Trigonal Cd4Al3GaAs4S4 from first principles

Cd4Al3GaAs4S4 was derived from CdGaAsS (R3m; itself a constructed crystal) by replacing 75% of the Ga by Al in an ordered pattern.

The geometry is from HSE06 (our DFT code, 420 eV cutoff) under symmetry constraints. Values from r2SCAN (our DFT code) and the machine-learned potential SevenNet-0 follow a separate relaxation.

Computing times, on virtual CPUs of a shared AMD EPYC server
Method | k-points | One run
HSE06 (our DFT code) | 4×4×4 | 2.6 min on 6 CPUs
r2SCAN (our DFT code) | 4×4×4 | 2 min on 1 CPU
r2SCAN+rVV10 (our DFT code) | 4×4×4 | 1.9 min on 8 CPUs
TASK (VASP) | 4×4×4 | not given
B1WC (VASP) | 2×2×2 | not given
SevenNet-0 | n/a | under 1 s on 1 CPU
One run is the wall time to compute the 16-atom cell from scratch, at fixed geometry with those k-points, plus any analysis of its bands, orbitals and charges, which differs between methods. Semilocal runs correct the energies, forces and stresses of B1WC (VASP) for a coarse k-mesh, and a single run's time leaves them out.

The formation energy's elemental references include the S8 molecule.

The crystal is trigonal (R3m). Its primitive cell in extended XYZ format, in Å:
16
Lattice="8.1264 0 0 4.0632 -7.0377 0 0 -4.6918 -6.7062" pbc="T T T"
S 10.156 -5.864 -1.019
S 8.126 -2.348 -1.019
S 6.097 -5.864 -1.019
S 4.063 -2.346 -1.025
Al 10.153 -5.862 -3.307
Al 8.126 -2.351 -3.307
Al 6.1 -5.862 -3.307
Ga 8.126 -9.384 -3.368
As 8.126 -4.692 -4.079
As 10.17 -8.204 -4.086
As 4.063 -4.706 -4.086
As 6.083 -8.204 -4.086
Cd 8.126 -4.692 -6.688
Cd 2.044 -8.203 -6.693
Cd 4.063 -4.706 -6.693
Cd 6.082 -8.203 -6.693

Property | Method and value
Band gap (eV) | HSE06 gives 1.91, r2SCAN gives 1.56
Formation energy (eV/atom) | HSE06 gives −0.707, r2SCAN gives −0.731, SevenNet-0 gives −0.573
Volume per atom (Å³) | HSE06 gives 23.97, r2SCAN gives 23.87, SevenNet-0 gives 24.47
Bulk modulus (GPa) | SevenNet-0 gives 55

In HSE06 the gap is direct in this ordered cell. Local-orbital PBEsol in the program CP2K disagrees on the band gap, giving 0.92 eV. PBEsol in our DFT code disagrees on the band gap, giving 1.02 eV.

At 0 K, PBEsol in our DFT code finds no imaginary vibration at the zone centre.